Relaxed structures: ScGeSe2I

Biaxial strain was applied to ScGeSe2I in the (001) plane. Positive strain is tensile. Indices refer to the conventional cell of the ordered crystal (I-4m2). The atoms and the rest of the lattice relaxed, so that the only stress is the imposed one.

ScGeSe2I (I-4m2), -0.8% biaxial strain in the (001) plane, relaxed in PBEsol:
{"group": "I-4m2", "cell": {"a": 4.181, "c": 16.624}, "sites": [["Ge", "2d", 0, 0.5, 0.75], ["I", "2c", 0, 0.5, 0.25], ["Sc", "2b", 0, 0, 0.5], ["Se", "4f", 0, 0.5, 0.5876]]}

ScGeSe2I (I-4m2), -1.6% biaxial strain in the (001) plane, relaxed in PBEsol:
{"group": "I-4m2", "cell": {"a": 4.147, "c": 16.714}, "sites": [["Ge", "2d", 0, 0.5, 0.75], ["I", "2c", 0, 0.5, 0.25], ["Sc", "2b", 0, 0, 0.5], ["Se", "4f", 0, 0.5, 0.5884]]}

ScGeSe2I (I-4m2), -2.4% biaxial strain in the (001) plane, relaxed in PBEsol:
{"group": "I-4m2", "cell": {"a": 4.113, "c": 16.802}, "sites": [["Ge", "2d", 0, 0.5, 0.75], ["I", "2c", 0, 0.5, 0.25], ["Sc", "2b", 0, 0, 0.5], ["Se", "4f", 0, 0.5, 0.5891]]}

ScGeSe2I (I-4m2), -2.4% biaxial strain in the (001) plane, other dimensions held, relaxed in PBEsol:
{"group": "I-4m2", "cell": {"a": 4.113, "c": 16.531}, "sites": [["Ge", "2d", 0, 0.5, 0.75], ["I", "2c", 0, 0.5, 0.25], ["Sc", "2b", 0, 0, 0.5], ["Se", "4f", 0, 0.5, 0.5888]]}
